Relaxed point defects in Hf5MnSb2 (I4/mcm)

Each is one defect in a periodic cell, named by the atoms that it adds and removes. Nearby atoms may have rearranged, and its site needn't be the most stable one. Unless it was free, the lattice is the bulk crystal's, which may come from another functional.

One Hf vacancy (Hf29Mn6Sb12, net moment 8.2 μB), relaxed in r2SCAN:
47
Lattice="0 10.9566 0 5.4783 -5.4783 8.2685 21.9133 0 16.537" pbc="T T T"
Sb 1.732 3.746 2.558
Hf 2.245 0.825 2.765
Hf 3.289 6.297 2.77
Mn 5.478 5.478 4.138
Hf 5.478 0 4.218
Hf 6.29 3.218 5.528
Hf 4.666 7.738 5.528
Sb 7.256 9.179 5.592
Mn 5.478 5.478 6.887
Hf 5.478 0 7.061
Sb 9.192 7.243 8.238
Hf 6.297 -3.289 8.254
Hf 8.767 -0.819 8.254
Hf 10.132 2.245 8.259
Hf 7.723 4.654 8.259
Sb 7.211 1.732 8.467
Mn 10.957 0 9.647
Hf 10.957 5.478 9.647
Hf 10.132 -2.245 11.034
Hf 13.146 -0.819 11.039
Hf 11.781 2.245 11.034
Hf 14.19 4.654 11.034
Sb 9.192 3.714 11.055
Sb 12.721 7.243 11.055
Mn 16.435 5.478 12.406
Sb 14.657 -1.778 13.701
Hf 13.217 0.812 13.765
Hf 15.623 3.218 13.765
Hf 14.175 6.29 13.797
Hf 17.247 7.738 13.765
Hf 16.435 0 15.075
Mn 16.435 5.478 15.155
Sb 18.199 -1.764 16.507
Hf 19.668 0.825 16.528
Hf 17.26 3.233 16.528
Hf 18.624 6.297 16.523
Hf 21.094 8.767 16.523
Sb 20.181 3.746 16.735
Mn 21.913 0 17.915
Sb 20.181 -3.746 19.095
Hf 22.732 -2.189 19.307
Hf 21.094 2.189 19.307
Hf 21.913 5.478 20.501
Sb 23.691 -3.7 21.97
Hf 25.132 4.666 22.033
Hf 24.173 -0.812 22.065
Sb 25.614 1.778 22.129

One Mn vacancy (Hf30Mn5Sb12, net moment 6.1 μB), relaxed in r2SCAN:
47
Lattice="0 10.9566 0 5.4783 -5.4783 8.2685 21.9133 0 16.537" pbc="T T T"
Hf 2.231 0.787 2.754
Hf 3.221 6.287 2.757
Sb 3.683 1.796 5.512
Hf 6.272 3.221 5.52
Hf 4.685 7.735 5.52
Sb 7.274 9.161 5.512
Mn 5.478 5.478 6.815
Hf 5.478 0 6.896
Hf 6.266 -3.247 8.271
Hf 8.7 -0.809 8.268
Sb 7.263 1.801 8.286
Hf 10.148 2.257 8.268
Hf 7.709 4.691 8.271
Sb 9.155 7.263 8.286
Mn 10.957 0 9.647
Hf 10.957 5.478 9.647
Hf 10.148 -2.257 11.025
Hf 13.214 -0.809 11.025
Hf 11.765 2.257 11.025
Sb 9.155 3.693 11.008
Hf 14.204 4.691 11.023
Sb 12.758 7.263 11.008
Mn 10.957 0 12.391
Hf 10.957 5.478 12.397
Mn 16.435 5.478 12.478
Sb 14.639 -1.796 13.781
Hf 13.214 0.794 13.789
Sb 18.231 1.796 13.781
Hf 15.641 3.221 13.773
Hf 14.178 6.272 13.773
Hf 17.229 7.735 13.773
Hf 16.435 0 15.165
Mn 16.435 5.478 15.171
Hf 19.682 0.787 16.539
Hf 17.244 3.221 16.537
Hf 18.692 6.287 16.537
Hf 21.126 8.726 16.539
Sb 18.236 -1.785 16.554
Sb 20.128 3.677 16.554
Hf 21.913 5.478 17.915
Sb 20.128 -3.677 19.276
Hf 22.701 -2.231 19.291
Hf 21.126 2.231 19.291
Sb 23.698 3.677 19.276
Hf 21.913 5.478 20.665
Hf 24.17 -0.794 22.041
Hf 25.134 4.685 22.057

One Sb vacancy (Hf30Mn6Sb11, net moment 7.8 μB), relaxed in r2SCAN:
47
Lattice="0 10.9566 0 5.4783 -5.4783 8.2685 21.9133 0 16.537" pbc="T T T"
Hf 2.236 0.78 2.751
Hf 3.229 6.242 2.781
Mn 5.47 5.47 4.134
Hf 5.468 -0.01 4.178
Hf 6.242 3.229 5.488
Hf 4.664 7.711 5.522
Sb 7.254 9.144 5.535
Hf 5.786 0.308 6.94
Mn 5.466 5.457 6.89
Hf 6.293 -3.28 8.268
Hf 8.696 -0.838 8.268
Hf 9.973 2.147 8.268
Hf 7.625 4.494 8.268
Sb 9.163 7.211 8.268
Mn 10.935 -0.012 9.647
Hf 10.928 5.449 9.666
Hf 10.14 -2.269 11.018
Hf 13.19 -0.814 11.015
Hf 11.736 2.236 11.02
Sb 9.133 3.655 11.022
Hf 14.166 4.661 11.018
Sb 12.729 7.251 10.984
Mn 16.427 5.47 12.403
Sb 14.612 -1.823 13.783
Hf 13.192 0.78 13.786
Sb 18.207 1.772 13.821
Hf 15.618 3.21 13.787
Hf 14.185 6.242 13.756
Hf 17.215 7.714 13.786
Hf 16.406 -0.029 15.139
Mn 16.414 5.466 15.159
Sb 18.168 -1.793 16.537
Hf 19.679 0.863 16.537
Hf 17.298 3.244 16.537
Sb 20.275 3.84 16.537
Hf 18.633 6.293 16.537
Hf 21.076 8.696 16.537
Mn 21.901 -0.021 17.915
Hf 22.221 5.786 17.865
Sb 20.1 -3.702 19.271
Hf 22.677 -2.25 19.318
Hf 21.099 2.233 19.284
Sb 23.689 3.665 19.271
Hf 21.903 5.468 20.627
Hf 24.146 -0.814 22.058
Sb 25.579 1.776 22.072
Hf 25.123 4.661 22.056
